Relaxed structures: F-43m InSb(110) on F-43m ZnSe(110)

3 cells of InSb(110) on 4 of ZnSe(110), with [1-1-2] along [1-10]; the film is strained by −0.1% and −0.1% in the plane and +0.2% along its normal. The learned potential PET-MAD placed the film on the substrate, for up to three pairs of terminations. DFT then relaxed up to 6 Å on each side of the interface, with the rest of the substrate held and the rest of the film rigid, and the same atoms of each slab alone.

The interface (30 In, 30 Sb, 40 Se and 40 Zn atoms), relaxed in r2SCAN+rVV10:
140
Lattice="7.9828 0 0 0 11.2894 0 0 0 56" pbc="T T F"
Se 3.988 4.357 7.258
Se 7.98 4.357 7.258
Se 3.988 10.001 7.258
Se 7.98 10.001 7.258
Zn 1.991 3.236 7.89
Zn 5.983 3.236 7.89
Zn 1.991 8.88 7.89
Zn 5.983 8.88 7.89
Zn 0.001 5.633 9.326
Zn 3.992 5.633 9.326
Zn 0.001 11.277 9.326
Zn 3.992 11.277 9.326
Se 1.995 1.408 9.428
Se 5.987 1.408 9.428
Se 1.995 7.052 9.428
Se 5.987 7.052 9.428
Zn 1.997 2.833 11.426
Zn 5.989 2.833 11.426
Se 0.001 4.252 11.383
Se 3.992 4.252 11.383
Zn 1.997 8.478 11.426
Zn 5.989 8.478 11.426
Se 0.001 9.897 11.383
Se 3.992 9.897 11.383
Zn 0 0 13.396
Zn 3.991 0 13.396
Se 1.996 1.411 13.396
Se 5.987 1.411 13.396
Zn 0 5.645 13.396
Zn 3.991 5.645 13.396
Se 1.996 7.056 13.396
Se 5.987 7.056 13.396
Zn 1.996 2.822 15.392
Zn 5.987 2.822 15.392
Se 0 4.234 15.392
Se 3.991 4.234 15.392
Zn 1.996 8.467 15.392
Zn 5.987 8.467 15.392
Se 0 9.878 15.392
Se 3.991 9.878 15.392
Zn 0 0 17.387
Zn 3.991 0 17.387
Se 1.996 1.411 17.387
Se 5.987 1.411 17.387
Zn 0 5.645 17.387
Zn 3.991 5.645 17.387
Se 1.996 7.056 17.387
Se 5.987 7.056 17.387
Zn 1.996 2.822 19.383
Zn 5.987 2.822 19.383
Se 0 4.234 19.383
Se 3.991 4.234 19.383
Zn 1.996 8.467 19.383
Zn 5.987 8.467 19.383
Se 0 9.878 19.383
Se 3.991 9.878 19.383
Se 5.989 1.37 21.312
Zn 0.029 5.696 21.333
Se 2.006 1.388 21.396
Zn 3.952 5.697 21.36
Se 1.983 7.134 21.432
Se 5.988 7.061 21.396
Zn 0.014 11.253 21.417
Zn 3.99 11.262 21.36
Zn 5.934 2.976 23.135
Se 0.03 4.217 23.243
Se 4.031 9.773 23.344
Zn 1.999 2.778 23.434
Se 3.922 4.315 23.352
Zn 6.061 8.367 23.474
Zn 1.949 8.508 23.505
Se 7.954 9.896 23.484
Zn 4.005 0.422 24.684
Se 5.927 1.72 25.142
Zn 7.833 0.206 25.372
Zn 0.047 5.355 25.377
Se 1.985 1.403 25.481
Se 6.073 6.923 25.478
Se 2.079 6.968 25.471
Zn 4.112 5.407 25.564
In 0.85 4.153 27.531
Sb 3.733 3.916 27.703
Sb 6.766 10.903 27.711
In 4.371 1.196 27.809
In 6.697 8.132 27.834
Sb 1.311 7.065 28.038
Sb 2.716 11.262 29.889
In 7.971 0.687 30.036
In 5.198 4.506 30.009
Sb 7.833 3.503 30.076
Sb 5.257 7.3 30.077
In 2.703 8.465 30.065
In 3.942 0.753 32.316
Sb 3.945 3.578 32.316
In 1.281 4.516 32.316
Sb 1.284 7.341 32.316
In 6.603 8.279 32.316
Sb 6.606 11.104 32.316
In 7.934 0.753 34.628
Sb 7.936 3.578 34.628
In 5.273 4.516 34.628
Sb 5.275 7.341 34.628
In 2.612 8.279 34.628
Sb 2.614 11.104 34.628
In 3.942 0.753 36.94
Sb 3.945 3.578 36.94
In 1.281 4.516 36.94
Sb 1.284 7.341 36.94
In 6.603 8.279 36.94
Sb 6.606 11.104 36.94
In 7.934 0.753 39.252
Sb 7.936 3.578 39.251
In 5.273 4.516 39.252
Sb 5.275 7.341 39.251
In 2.612 8.279 39.252
Sb 2.614 11.104 39.251
In 3.942 0.753 41.563
Sb 3.945 3.578 41.563
In 1.281 4.516 41.563
Sb 1.284 7.341 41.563
In 6.603 8.279 41.563
Sb 6.606 11.104 41.563
In 7.934 0.753 43.875
Sb 7.936 3.578 43.875
In 5.273 4.516 43.875
Sb 5.275 7.341 43.875
In 2.612 8.279 43.875
Sb 2.614 11.104 43.875
In 3.897 0.727 46.243
Sb 3.905 3.556 46.155
In 1.236 4.49 46.243
Sb 1.245 7.319 46.155
In 6.558 8.253 46.243
Sb 6.566 11.082 46.155
In 0.335 1.041 47.933
In 5.657 4.805 47.933
In 2.996 8.568 47.933
Sb 0.121 3.711 48.751
Sb 5.443 7.474 48.751
Sb 2.782 11.238 48.751

The strained slab of F-43m InSb(110) alone (30 In and 30 Sb atoms), relaxed in r2SCAN+rVV10:
60
Lattice="7.9828 0 0 0 11.2894 0 0 0 34.56" pbc="T T F"
Sb 4.111 3.697 6.612
Sb 1.45 7.46 6.612
Sb 6.772 11.223 6.612
In 4.319 1.022 7.438
In 1.658 4.785 7.438
In 6.98 8.548 7.438
In 7.865 0.716 9.118
In 5.204 4.479 9.118
In 2.543 8.242 9.118
Sb 7.881 3.549 9.229
Sb 5.22 7.312 9.229
Sb 2.559 11.075 9.229
In 3.927 0.763 11.501
Sb 3.929 3.588 11.501
In 1.266 4.526 11.501
Sb 1.268 7.351 11.501
In 6.588 8.289 11.501
Sb 6.59 11.114 11.501
In 7.918 0.763 13.813
Sb 7.92 3.588 13.813
In 5.257 4.526 13.813
Sb 5.259 7.351 13.813
In 2.596 8.289 13.813
Sb 2.598 11.114 13.813
In 3.927 0.763 16.125
Sb 3.929 3.588 16.125
In 1.266 4.526 16.125
Sb 1.268 7.351 16.125
In 6.588 8.289 16.125
Sb 6.59 11.114 16.125
In 7.918 0.763 18.437
Sb 7.92 3.588 18.436
In 5.257 4.526 18.437
Sb 5.259 7.351 18.436
In 2.596 8.289 18.437
Sb 2.598 11.114 18.436
In 3.927 0.763 20.748
Sb 3.929 3.588 20.748
In 1.266 4.526 20.748
Sb 1.268 7.351 20.748
In 6.588 8.289 20.748
Sb 6.59 11.114 20.748
In 7.918 0.763 23.06
Sb 7.92 3.588 23.06
In 5.257 4.526 23.06
Sb 5.259 7.351 23.06
In 2.596 8.289 23.06
Sb 2.598 11.114 23.06
Sb 3.89 3.566 25.34
Sb 1.229 7.329 25.34
Sb 6.551 11.092 25.34
In 3.881 0.737 25.428
In 1.22 4.5 25.428
In 6.542 8.263 25.428
In 0.319 1.052 27.118
In 5.641 4.815 27.118
In 2.98 8.578 27.118
Sb 0.106 3.721 27.936
Sb 5.428 7.484 27.936
Sb 2.767 11.248 27.936
